Relaxed structures: I4/mcm Ta2Ni(101) on Pnnm PtGe2(010)

3 cells of Ta2Ni(101) on 4 of PtGe2(010), with [010] along [001]; the film is strained by −2.0% and −4.7% in the plane and +2.9% along its normal. The learned potential PET-MAD placed the film on the substrate, for up to three pairs of terminations. DFT then relaxed up to 6 Å on each side of the interface, with the rest of the substrate held and the rest of the film rigid, and the same atoms of each slab alone.

The interface (32 Ge, 21 Ni, 16 Pt and 42 Ta atoms), relaxed in r2SCAN+rVV10:
111
Lattice="-5.8771 0 0 -2.9385 -11.5177 0 0 0 38.4" pbc="T T F"
Ge -5.875 -6.74 6.949
Ge -2.936 -6.74 6.949
Ge -5.875 -0.981 6.949
Ge -2.936 -0.981 6.949
Pt -7.344 -8.6 7.819
Pt -4.405 -8.6 7.819
Pt -4.405 -2.841 7.819
Pt -1.467 -2.841 7.819
Ge -5.87 -10.531 8.505
Ge -2.932 -10.531 8.505
Ge -5.87 -4.772 8.505
Ge -2.932 -4.772 8.505
Ge -7.341 -7.678 10.088
Ge -4.403 -7.678 10.088
Ge -4.403 -1.919 10.088
Ge -1.464 -1.919 10.088
Pt -5.875 -11.51 10.842
Pt -2.936 -11.51 10.842
Pt -5.875 -5.751 10.842
Pt -2.936 -5.751 10.842
Ge -7.342 -9.622 11.653
Ge -4.404 -9.622 11.653
Ge -4.404 -3.863 11.653
Ge -1.465 -3.863 11.653
Ge -5.858 -6.76 13.127
Ge -2.958 -6.678 13.198
Ge -5.907 -0.943 13.159
Ge -2.898 -0.916 13.171
Pt -4.394 -8.675 13.947
Pt -7.369 -8.613 13.909
Pt -4.382 -2.812 13.912
Pt -1.47 -2.905 13.97
Ge -5.833 -4.787 14.601
Ge -2.926 -10.575 14.79
Ge -5.856 -10.535 14.799
Ge -2.949 -4.761 14.858
Ge -7.42 -7.619 16.195
Ge -4.427 -1.712 16.153
Ge -4.194 -7.772 16.291
Ge -1.433 -1.93 16.334
Pt -5.827 -5.858 16.799
Pt -5.763 -11.472 17.139
Pt -2.96 -11.495 17.17
Pt -2.929 -5.564 17.258
Ge -4.97 -3.704 17.593
Ge -7.292 -9.591 17.732
Ge -2.231 -3.294 18.372
Ge -5.162 -7.398 18.649
Ta -3.77 -9.594 19.142
Ta -4.196 -1.507 19.105
Ta -6.951 -5.583 19.317
Ni -6.118 -10.811 19.564
Ni -3.065 -7.079 19.592
Ni -6.078 -3.22 19.637
Ta -1.18 -0.864 19.663
Ta -4.034 -4.76 19.944
Ta -7.002 -8.546 20.191
Ta -2.235 -3.188 21.214
Ta -8.149 -10.957 21.272
Ta -5.102 -7.027 21.358
Ni -3.115 -0.855 21.453
Ni -3.14 -8.545 21.582
Ni -6.058 -4.68 21.571
Ta -5.137 -10.034 21.811
Ta -5.142 -2.323 21.808
Ta -2.193 -6.169 21.894
Ta -4.055 -4.649 23.148
Ta -1.139 -0.835 23.146
Ta -6.986 -8.504 23.196
Ni -3.16 -9.986 23.512
Ni -6.084 -6.122 23.54
Ni -3.168 -2.289 23.482
Ta -6.991 -11.464 23.836
Ta -1.115 -3.761 23.848
Ta -4.034 -7.623 23.904
Ta -5.15 -9.915 25.135
Ta -2.211 -6.076 25.135
Ta -5.15 -2.237 25.135
Ni -3.128 -11.397 25.477
Ni -6.067 -7.558 25.477
Ni -3.128 -3.719 25.477
Ta -8.085 -9.046 25.82
Ta -5.146 -5.206 25.82
Ta -2.208 -1.367 25.82
Ta -7.009 -11.38 27.07
Ta -4.071 -7.541 27.07
Ta -1.132 -3.702 27.07
Ni -6.097 -9.024 27.418
Ni -3.159 -5.185 27.418
Ni -6.097 -1.346 27.418
Ta -4.06 -10.504 27.753
Ta -6.999 -6.665 27.753
Ta -4.06 -2.826 27.753
Ta -8.085 -8.993 29.05
Ta -5.147 -5.154 29.05
Ta -2.208 -1.315 29.05
Ni -6.056 -10.505 29.339
Ni -3.117 -6.666 29.339
Ni -6.056 -2.827 29.339
Ta -5.13 -8.147 29.685
Ta -2.191 -4.308 29.685
Ta -5.13 -0.468 29.685
Ta -4.063 -10.504 30.882
Ta -7.002 -6.664 30.882
Ta -4.063 -2.825 30.882
Ni -3.147 -8.149 31.366
Ni -6.086 -4.31 31.366
Ni -3.147 -0.471 31.366
Ta -6.972 -9.634 31.502
Ta -4.033 -5.795 31.502
Ta -1.095 -1.955 31.502

The strained slab of I4/mcm Ta2Ni(101) alone (21 Ni and 42 Ta atoms), relaxed in r2SCAN+rVV10:
63
Lattice="-5.8771 0 0 -2.9385 -11.5177 0 0 0 25.6" pbc="T T F"
Ta -3.919 -9.498 6.721
Ta -6.861 -5.657 6.721
Ta -3.923 -1.817 6.722
Ni -6.041 -10.958 6.873
Ni -3.105 -7.119 6.873
Ni -6.043 -3.28 6.873
Ta -6.947 -8.612 7.327
Ta -4.01 -4.773 7.326
Ta -1.07 -0.934 7.327
Ta -8.042 -10.961 8.552
Ta -5.104 -7.122 8.552
Ta -2.166 -3.283 8.552
Ni -3.084 -8.585 8.894
Ni -6.022 -4.746 8.894
Ni -3.083 -0.907 8.894
Ta -5.124 -10.076 9.18
Ta -2.186 -6.237 9.18
Ta -5.125 -2.398 9.18
Ta -6.976 -8.562 10.502
Ta -4.038 -4.722 10.502
Ta -1.099 -0.883 10.502
Ni -3.135 -10.043 10.831
Ni -6.074 -6.203 10.831
Ni -3.135 -2.364 10.831
Ta -4.041 -7.681 11.182
Ta -1.102 -3.842 11.182
Ta -4.04 -0.003 11.182
Ta -5.131 -9.991 12.459
Ta -2.192 -6.152 12.459
Ta -5.131 -2.313 12.459
Ni -3.11 -11.473 12.801
Ni -6.048 -7.633 12.801
Ni -3.11 -3.794 12.801
Ta -8.066 -9.121 13.144
Ta -5.128 -5.282 13.144
Ta -2.189 -1.443 13.144
Ta -6.991 -11.456 14.394
Ta -4.052 -7.617 14.394
Ta -1.113 -3.777 14.394
Ni -6.078 -9.1 14.742
Ni -3.14 -5.261 14.742
Ni -6.078 -1.421 14.742
Ta -4.042 -10.58 15.077
Ta -6.98 -6.741 15.077
Ta -4.042 -2.902 15.077
Ta -8.066 -9.069 16.374
Ta -5.128 -5.23 16.374
Ta -2.189 -1.391 16.374
Ni -6.037 -10.581 16.663
Ni -3.099 -6.742 16.663
Ni -6.037 -2.902 16.663
Ta -5.111 -8.223 17.01
Ta -2.172 -4.383 17.01
Ta -5.111 -0.544 17.01
Ta -4.045 -10.579 18.206
Ta -6.983 -6.74 18.206
Ta -4.045 -2.901 18.206
Ni -3.129 -8.225 18.69
Ni -6.067 -4.386 18.69
Ni -3.129 -0.546 18.69
Ta -6.953 -9.71 18.826
Ta -4.015 -5.87 18.826
Ta -1.076 -2.031 18.826

The interface (32 Ge, 21 Ni, 16 Pt and 42 Ta atoms), relaxed in r2SCAN+rVV10:
111
Lattice="-5.8771 0 0 -2.9385 -11.5177 0 0 0 38.4" pbc="T T F"
Ge -5.875 -6.74 6.702
Ge -2.936 -6.74 6.702
Ge -5.875 -0.981 6.702
Ge -2.936 -0.981 6.702
Pt -7.344 -8.6 7.572
Pt -4.405 -8.6 7.572
Pt -4.405 -2.841 7.572
Pt -1.467 -2.841 7.572
Ge -5.87 -10.531 8.257
Ge -2.932 -10.531 8.257
Ge -5.87 -4.772 8.257
Ge -2.932 -4.772 8.257
Ge -7.341 -7.678 9.841
Ge -4.403 -7.678 9.841
Ge -4.403 -1.919 9.841
Ge -1.464 -1.919 9.841
Pt -5.875 -11.51 10.594
Pt -2.936 -11.51 10.594
Pt -5.875 -5.751 10.594
Pt -2.936 -5.751 10.594
Ge -7.342 -9.622 11.405
Ge -4.404 -9.622 11.405
Ge -4.404 -3.863 11.405
Ge -1.465 -3.863 11.405
Ge -5.823 -6.753 12.912
Ge -2.962 -6.699 12.942
Ge -5.838 -0.952 12.899
Ge -2.924 -0.974 12.895
Pt -4.357 -8.74 13.697
Pt -7.347 -8.571 13.704
Pt -4.37 -2.902 13.668
Pt -1.432 -2.834 13.711
Ge -5.826 -4.805 14.43
Ge -2.804 -10.609 14.536
Ge -5.91 -10.546 14.453
Ge -2.866 -4.785 14.501
Ge -4.296 -2.012 15.925
Ge -7.348 -7.478 16.005
Ge -1.516 -1.773 16.035
Ge -4.48 -8.751 16.212
Pt -5.149 -6.33 16.348
Pt -5.535 -11.083 16.852
Pt -2.625 -5.312 16.89
Pt -5.607 -0.184 16.867
Ge -4.644 -4.174 17.689
Ge -7.283 -9.74 17.866
Ge -1.248 -3.278 17.972
Ta -3.119 -7.685 18.195
Ta -3.621 -1.896 18.456
Ta -6.52 -6 18.552
Ge -4.01 -10.12 18.754
Ta -5.698 -0.715 19.744
Ta -5.707 -8.374 19.819
Ta -2.78 -4.582 19.779
Ni -7.854 -9.745 20.131
Ni -4.652 -6.109 20.13
Ni -1.786 -2.196 20.091
Ta -5.802 -11.311 20.3
Ta -5.587 -3.652 20.25
Ta -2.626 -7.42 20.756
Ta -6.635 -5.889 21.735
Ta -3.796 -2.132 21.669
Ta -3.911 -9.875 21.782
Ni -7.696 -11.299 22.015
Ni -1.753 -3.622 22.03
Ni -4.727 -7.482 22.118
Ta -0.897 -1.267 22.348
Ta -6.767 -8.976 22.424
Ta -3.795 -5.076 22.427
Ta -5.68 -11.274 23.667
Ta -2.708 -7.411 23.719
Ta -5.655 -3.567 23.665
Ni -4.743 -8.906 24.042
Ni -1.791 -5.052 24.022
Ni -4.759 -1.224 23.988
Ta -2.721 -10.371 24.368
Ta -5.66 -6.532 24.368
Ta -2.721 -2.693 24.368
Ta -6.734 -8.864 25.64
Ta -3.795 -5.025 25.64
Ta -0.857 -1.186 25.64
Ni -4.713 -10.346 25.982
Ni -1.774 -6.507 25.982
Ni -4.713 -2.667 25.982
Ta -3.792 -7.995 26.325
Ta -6.731 -4.155 26.325
Ta -3.792 -0.316 26.325
Ta -2.707 -10.325 27.564
Ta -5.646 -6.486 27.564
Ta -2.707 -2.647 27.564
Ni -7.687 -7.979 27.92
Ni -4.748 -4.14 27.92
Ni -1.81 -0.301 27.92
Ta -5.644 -9.455 28.259
Ta -2.705 -5.616 28.259
Ta -5.644 -1.777 28.259
Ta -3.745 -7.992 29.674
Ta -6.683 -4.153 29.674
Ta -3.745 -0.314 29.674
Ni -7.616 -9.438 29.873
Ni -4.678 -5.599 29.873
Ni -1.739 -1.76 29.873
Ta -3.753 -10.929 30.114
Ta -6.691 -7.089 30.114
Ta -3.753 -3.25 30.114
Ta -5.651 -9.481 31.29
Ta -2.713 -5.641 31.29
Ta -5.651 -1.802 31.29
Ni -7.784 -10.978 31.76
Ni -4.845 -7.139 31.76
Ni -1.907 -3.3 31.76

The strained slab of I4/mcm Ta2Ni(101) alone (21 Ni and 42 Ta atoms), relaxed in r2SCAN+rVV10:
63
Lattice="-5.8771 0 0 -2.9385 -11.5177 0 0 0 25.92" pbc="T T F"
Ta -3.751 -9.905 6.48
Ta -6.69 -6.066 6.48
Ta -3.751 -2.227 6.48
Ta -5.695 -8.444 7.506
Ta -2.757 -4.605 7.506
Ta -5.695 -0.766 7.506
Ni -7.645 -9.927 7.782
Ni -4.707 -6.087 7.782
Ni -1.768 -2.248 7.782
Ta -5.635 -11.383 7.964
Ta -2.696 -7.544 7.964
Ta -5.634 -3.705 7.964
Ta -3.777 -9.884 9.368
Ta -6.716 -6.044 9.368
Ta -3.777 -2.205 9.368
Ni -7.601 -11.373 9.72
Ni -4.662 -7.534 9.72
Ni -1.724 -3.695 9.72
Ta -6.704 -9.031 10.083
Ta -3.765 -5.192 10.083
Ta -0.827 -1.353 10.083
Ta -5.615 -11.345 11.338
Ta -2.677 -7.506 11.338
Ta -5.615 -3.667 11.338
Ni -4.694 -8.985 11.677
Ni -1.755 -5.145 11.677
Ni -4.694 -1.306 11.677
Ta -2.674 -10.456 12.026
Ta -5.612 -6.617 12.026
Ta -2.674 -2.778 12.026
Ta -6.686 -8.949 13.298
Ta -3.748 -5.11 13.298
Ta -0.809 -1.27 13.298
Ni -4.665 -10.431 13.64
Ni -1.726 -6.591 13.64
Ni -4.665 -2.752 13.64
Ta -3.744 -8.079 13.983
Ta -6.683 -4.24 13.983
Ta -3.744 -0.401 13.983
Ta -2.659 -10.41 15.222
Ta -5.598 -6.571 15.222
Ta -2.659 -2.732 15.222
Ni -7.639 -8.064 15.579
Ni -4.701 -4.225 15.579
Ni -1.762 -0.386 15.579
Ta -5.596 -9.54 15.918
Ta -2.658 -5.701 15.918
Ta -5.596 -1.862 15.918
Ta -3.697 -8.077 17.333
Ta -6.635 -4.238 17.333
Ta -3.697 -0.399 17.333
Ni -7.569 -9.523 17.531
Ni -4.63 -5.684 17.531
Ni -1.691 -1.845 17.531
Ta -3.705 -11.014 17.773
Ta -6.644 -7.174 17.773
Ta -3.705 -3.335 17.773
Ta -5.603 -9.566 18.949
Ta -2.665 -5.726 18.949
Ta -5.603 -1.887 18.949
Ni -7.736 -11.063 19.419
Ni -4.797 -7.224 19.419
Ni -1.859 -3.385 19.419

The interface (32 Ge, 21 Ni, 16 Pt and 42 Ta atoms), relaxed in r2SCAN+rVV10:
111
Lattice="-5.8771 0 0 -2.9385 -11.5177 0 0 0 38.4" pbc="T T F"
Ge -5.875 -6.74 6.753
Ge -2.936 -6.74 6.753
Ge -5.875 -0.981 6.753
Ge -2.936 -0.981 6.753
Pt -7.344 -8.6 7.623
Pt -4.405 -8.6 7.623
Pt -4.405 -2.841 7.623
Pt -1.467 -2.841 7.623
Ge -5.87 -10.531 8.309
Ge -2.932 -10.531 8.309
Ge -5.87 -4.772 8.309
Ge -2.932 -4.772 8.309
Ge -7.341 -7.678 9.892
Ge -4.403 -7.678 9.892
Ge -4.403 -1.919 9.892
Ge -1.464 -1.919 9.892
Pt -5.875 -11.51 10.646
Pt -2.936 -11.51 10.646
Pt -5.875 -5.751 10.646
Pt -2.936 -5.751 10.646
Ge -7.342 -9.622 11.457
Ge -4.404 -9.622 11.457
Ge -4.404 -3.863 11.457
Ge -1.465 -3.863 11.457
Ge -2.935 -6.793 12.922
Ge -5.931 -0.959 12.94
Ge -5.851 -6.694 12.983
Ge -2.883 -0.898 13.01
Pt -4.39 -2.788 13.671
Pt -4.438 -8.658 13.794
Pt -7.307 -8.617 13.757
Pt -1.444 -2.917 13.759
Ge -2.905 -10.497 14.37
Ge -2.95 -4.813 14.388
Ge -5.805 -4.763 14.502
Ge -5.82 -10.571 14.712
Ge -4.333 -1.666 15.888
Ge -7.485 -7.796 16.22
Ge -4.373 -7.762 16.2
Ge -2.637 -3.213 16.612
Pt -0.813 -1.61 16.583
Ge -8.367 -10.921 16.701
Pt -5.948 -5.843 16.698
Pt -3.06 -5.673 16.709
Pt -5.9 -11.391 17.087
Ge -5.527 -3.562 17.641
Ge -4.677 -9.246 18.407
Ni -6.628 -7.669 18.504
Ni -3.723 -11.438 18.584
Ge -1.625 -5.437 18.736
Ni -3.52 -3.916 18.691
Ta -7.41 -10.004 19.015
Ta -4.505 -6.309 19.092
Ta -1.591 -2.293 19.085
Ta -5.601 -11.514 20.332
Ta -2.626 -7.734 20.405
Ta -5.56 -3.88 20.354
Ni -3.546 -10.058 20.579
Ni -3.57 -2.365 20.589
Ni -6.491 -6.24 20.665
Ta -5.564 -0.903 20.806
Ta -5.601 -8.588 20.901
Ta -2.689 -4.732 21.047
Ta -7.447 -10.108 22.203
Ta -1.561 -2.383 22.2
Ta -4.528 -6.285 22.252
Ni -3.606 -8.639 22.591
Ni -6.543 -4.774 22.605
Ni -3.612 -0.942 22.572
Ta -4.498 -10.973 22.905
Ta -4.506 -3.287 22.936
Ta -7.436 -7.133 22.96
Ta -5.599 -8.684 24.197
Ta -2.668 -4.83 24.196
Ta -5.608 -0.99 24.188
Ni -6.515 -11.038 24.543
Ni -3.577 -7.199 24.543
Ni -6.515 -3.36 24.543
Ta -2.656 -9.55 24.885
Ta -5.595 -5.711 24.885
Ta -2.656 -1.872 24.885
Ta -4.521 -11.06 26.159
Ta -7.46 -7.221 26.159
Ta -4.521 -3.382 26.159
Ni -6.541 -9.573 26.486
Ni -3.603 -5.734 26.486
Ni -0.664 -1.894 26.486
Ta -4.519 -8.09 26.818
Ta -1.581 -4.25 26.818
Ta -4.52 -0.411 26.818
Ta -2.664 -9.592 28.067
Ta -5.603 -5.753 28.067
Ta -2.664 -1.913 28.067
Ni -6.506 -8.111 28.44
Ni -3.568 -4.272 28.44
Ni -0.629 -0.433 28.44
Ta -5.625 -10.472 28.765
Ta -2.686 -6.633 28.765
Ta -5.625 -2.794 28.765
Ta -4.568 -8.107 30.174
Ta -1.629 -4.268 30.174
Ta -4.568 -0.428 30.174
Ni -3.632 -10.475 30.369
Ni -6.571 -6.636 30.369
Ni -3.632 -2.797 30.369
Ta -7.548 -9.005 30.654
Ta -4.609 -5.166 30.654
Ta -1.671 -1.327 30.654
Ta -5.61 -10.467 31.685
Ta -2.671 -6.628 31.685
Ta -5.61 -2.789 31.685

The strained slab of I4/mcm Ta2Ni(101) alone (21 Ni and 42 Ta atoms), relaxed in r2SCAN+rVV10:
63
Lattice="-5.8771 0 0 -2.9385 -11.5177 0 0 0 26.88" pbc="T T F"
Ni -3.717 -11.485 6.929
Ni -6.655 -7.646 6.929
Ni -3.718 -3.804 6.929
Ta -7.42 -10.041 7.423
Ta -4.481 -6.2 7.423
Ta -1.543 -2.363 7.422
Ta -5.534 -11.504 8.607
Ta -2.595 -7.665 8.606
Ta -5.534 -3.826 8.607
Ni -3.544 -9.978 8.84
Ni -6.483 -6.139 8.839
Ni -3.544 -2.3 8.84
Ta -5.545 -8.54 9.025
Ta -2.607 -4.701 9.025
Ta -5.545 -0.862 9.025
Ta -7.425 -10.024 10.435
Ta -4.487 -6.185 10.434
Ta -1.548 -2.346 10.435
Ni -3.593 -8.54 10.81
Ni -6.532 -4.701 10.81
Ni -3.593 -0.862 10.81
Ta -4.482 -10.87 11.16
Ta -7.421 -7.031 11.159
Ta -4.482 -3.192 11.16
Ta -5.586 -8.568 12.404
Ta -2.648 -4.729 12.405
Ta -5.586 -0.889 12.405
Ni -6.5 -10.933 12.757
Ni -3.561 -7.094 12.757
Ni -6.5 -3.255 12.757
Ta -2.641 -9.445 13.1
Ta -5.579 -5.606 13.1
Ta -2.641 -1.767 13.1
Ta -4.506 -10.955 14.373
Ta -7.444 -7.116 14.373
Ta -4.506 -3.277 14.373
Ni -6.526 -9.468 14.701
Ni -3.587 -5.629 14.701
Ni -0.649 -1.79 14.701
Ta -4.504 -7.985 15.033
Ta -1.566 -4.146 15.033
Ta -4.504 -0.306 15.033
Ta -2.648 -9.487 16.282
Ta -5.587 -5.648 16.282
Ta -2.649 -1.809 16.282
Ni -6.491 -8.006 16.655
Ni -3.552 -4.167 16.655
Ni -0.614 -0.328 16.655
Ta -5.609 -10.367 16.98
Ta -2.671 -6.528 16.98
Ta -5.609 -2.689 16.98
Ta -4.552 -8.002 18.389
Ta -1.614 -4.163 18.389
Ta -4.552 -0.324 18.389
Ni -3.617 -10.37 18.584
Ni -6.555 -6.531 18.584
Ni -3.617 -2.692 18.584
Ta -7.532 -8.901 18.869
Ta -4.594 -5.061 18.869
Ta -1.655 -1.222 18.869
Ta -5.594 -10.362 19.9
Ta -2.656 -6.523 19.9
Ta -5.594 -2.684 19.9
